Relaxed surfaces of LiMg6Ga (Amm2)

Miller indices refer to the conventional cell with roughly a = 5.1 Å, b = 6.2 Å, c = 10.8 Å. A slab's termination, or an adsorbate's site, needn't be the most stable one. Unless it was free, the lattice is the bulk crystal's, which may come from another functional.

A (001) slab (2 Ga, 2 Li and 12 Mg atoms), relaxed in r2SCAN with the first 10 atoms held:
16
Lattice="4.9628 0 0 0 6.286 0 0 0 23.257" pbc="T T F"
Mg 2.481 3.143 5.859
Ga 2.481 0 6.238
Mg 0 1.547 6.633
Mg 0 4.739 6.633
Mg 2.481 1.593 8.648
Mg 2.481 4.693 8.648
Mg 0 0 9.466
Li 0 3.143 9.5
Mg 2.481 0 11.289
Ga 2.481 3.143 11.257
Mg 0 1.615 12.064
Mg 0 4.671 12.064
Mg 2.481 1.588 13.945
Mg 2.481 4.698 13.945
Li 0 0 14.637
Mg 0 3.143 14.782

A (001) slab (2 Ga, 2 Li and 12 Mg atoms), relaxed in r2SCAN with the first 10 atoms held:
16
Lattice="4.9628 0 0 0 6.286 0 0 0 23.257" pbc="T T F"
Mg 0 3.143 5.941
Li 0 0 6.057
Mg 2.481 1.587 6.79
Mg 2.481 4.699 6.79
Mg 0 1.61 8.641
Mg 0 4.676 8.641
Mg 2.481 0 9.468
Ga 2.481 3.143 9.5
Mg 0 0 11.291
Li 0 3.143 11.257
Mg 2.481 1.626 12.011
Mg 2.481 4.66 12.011
Mg 0 1.552 14.067
Mg 0 4.734 14.067
Ga 2.481 0 14.406
Mg 2.481 3.143 14.823

A (001) slab with Cl added as an adsorbate (1 Cl, 2 Ga, 2 Li and 12 Mg atoms), relaxed in r2SCAN with the first 10 atoms held:
17
Lattice="4.9628 0 0 0 6.286 0 0 0 23.257" pbc="T T F"
Mg 2.481 3.143 5.859
Ga 2.481 0 6.238
Mg 0 1.547 6.633
Mg 0 4.739 6.633
Mg 2.481 1.593 8.648
Mg 2.481 4.693 8.648
Mg 0 0 9.466
Li 0 3.143 9.5
Mg 2.481 0 11.289
Ga 2.481 3.143 11.257
Mg 4.934 1.628 12.145
Mg 0.029 4.66 12.12
Mg 2.509 4.566 13.874
Mg 2.437 1.491 14.012
Mg 4.927 3.08 14.928
Li 4.953 6.213 14.867
Cl 1.034 1.393 16.334

A (001) slab with Cl added as an adsorbate (1 Cl, 2 Ga, 2 Li and 12 Mg atoms), relaxed in r2SCAN with the first 10 atoms held:
17
Lattice="4.9628 0 0 0 6.286 0 0 0 23.257" pbc="T T F"
Mg 2.481 3.143 5.859
Ga 2.481 0 6.238
Mg 0 1.547 6.633
Mg 0 4.739 6.633
Mg 2.481 1.593 8.648
Mg 2.481 4.693 8.648
Mg 0 0 9.466
Li 0 3.143 9.5
Mg 2.481 0 11.289
Ga 2.481 3.143 11.257
Mg 0 1.589 12.097
Mg 0 4.695 12.099
Mg 2.481 1.629 13.93
Mg 2.481 4.661 13.931
Mg 0 3.143 14.692
Li 0 0.001 15.032
Cl 2.481 0 15.894

A (001) slab with Cl added as an adsorbate (1 Cl, 2 Ga, 2 Li and 12 Mg atoms), relaxed in r2SCAN with the first 10 atoms held:
17
Lattice="4.9628 0 0 0 6.286 0 0 0 23.257" pbc="T T F"
Mg 2.481 3.143 5.859
Ga 2.481 0 6.238
Mg 0 1.547 6.633
Mg 0 4.739 6.633
Mg 2.481 1.593 8.648
Mg 2.481 4.693 8.648
Mg 0 0 9.466
Li 0 3.143 9.5
Mg 2.481 0 11.289
Ga 2.481 3.143 11.257
Mg 0 1.608 12.203
Mg 0 4.678 12.203
Mg 2.481 1.565 13.945
Mg 2.481 4.721 13.945
Mg 0 3.143 14.997
Li 0 0 15.767
Cl 0 3.143 17.259

A (001) slab (2 Ga, 2 Li and 12 Mg atoms), relaxed in HSE06+D4 with the first 10 atoms held:
16
Lattice="4.9628 0 0 0 6.286 0 0 0 23.257" pbc="T T F"
Mg 2.481 3.143 5.859
Ga 2.481 0 6.238
Mg 0 1.547 6.633
Mg 0 4.739 6.633
Mg 2.481 1.593 8.648
Mg 2.481 4.693 8.648
Mg 0 0 9.466
Li 0 3.143 9.5
Mg 2.481 0 11.289
Ga 2.481 3.143 11.257
Mg 0 1.639 12.035
Mg 0 4.647 12.035
Mg 2.481 1.582 13.928
Mg 2.481 4.704 13.928
Li 0 0 14.592
Mg 0 3.143 14.758

A (001) slab with Cl added as an adsorbate (1 Cl, 2 Ga, 2 Li and 12 Mg atoms), relaxed in HSE06+D4 with the first 10 atoms held:
17
Lattice="4.9628 0 0 0 6.286 0 0 0 23.257" pbc="T T F"
Mg 2.481 3.143 5.859
Ga 2.481 0 6.238
Mg 0 1.547 6.633
Mg 0 4.739 6.633
Mg 2.481 1.593 8.648
Mg 2.481 4.693 8.648
Mg 0 0 9.466
Li 0 3.143 9.5
Mg 2.481 0 11.289
Ga 2.481 3.143 11.257
Mg 0 1.623 12.067
Mg 0 4.663 12.067
Mg 2.481 1.621 13.931
Mg 2.481 4.665 13.931
Mg 0 3.143 14.687
Li 0 0 15.027
Cl 2.481 0 15.903

A (001) slab with Cl added as an adsorbate (1 Cl, 2 Ga, 2 Li and 12 Mg atoms), relaxed in HSE06+D4 with the first 10 atoms held:
17
Lattice="4.9628 0 0 0 6.286 0 0 0 23.257" pbc="T T F"
Mg 2.481 3.143 5.859
Ga 2.481 0 6.238
Mg 0 1.547 6.633
Mg 0 4.739 6.633
Mg 2.481 1.593 8.648
Mg 2.481 4.693 8.648
Mg 0 0 9.466
Li 0 3.143 9.5
Mg 2.481 0 11.289
Ga 2.481 3.143 11.257
Mg 0 1.683 12.185
Mg 0 4.67 12.192
Mg 2.481 4.596 13.905
Mg 2.481 1.457 14.006
Mg 4.961 3.059 15.129
Li 4.962 6.141 15.321
Cl 0.014 4.56 16.911
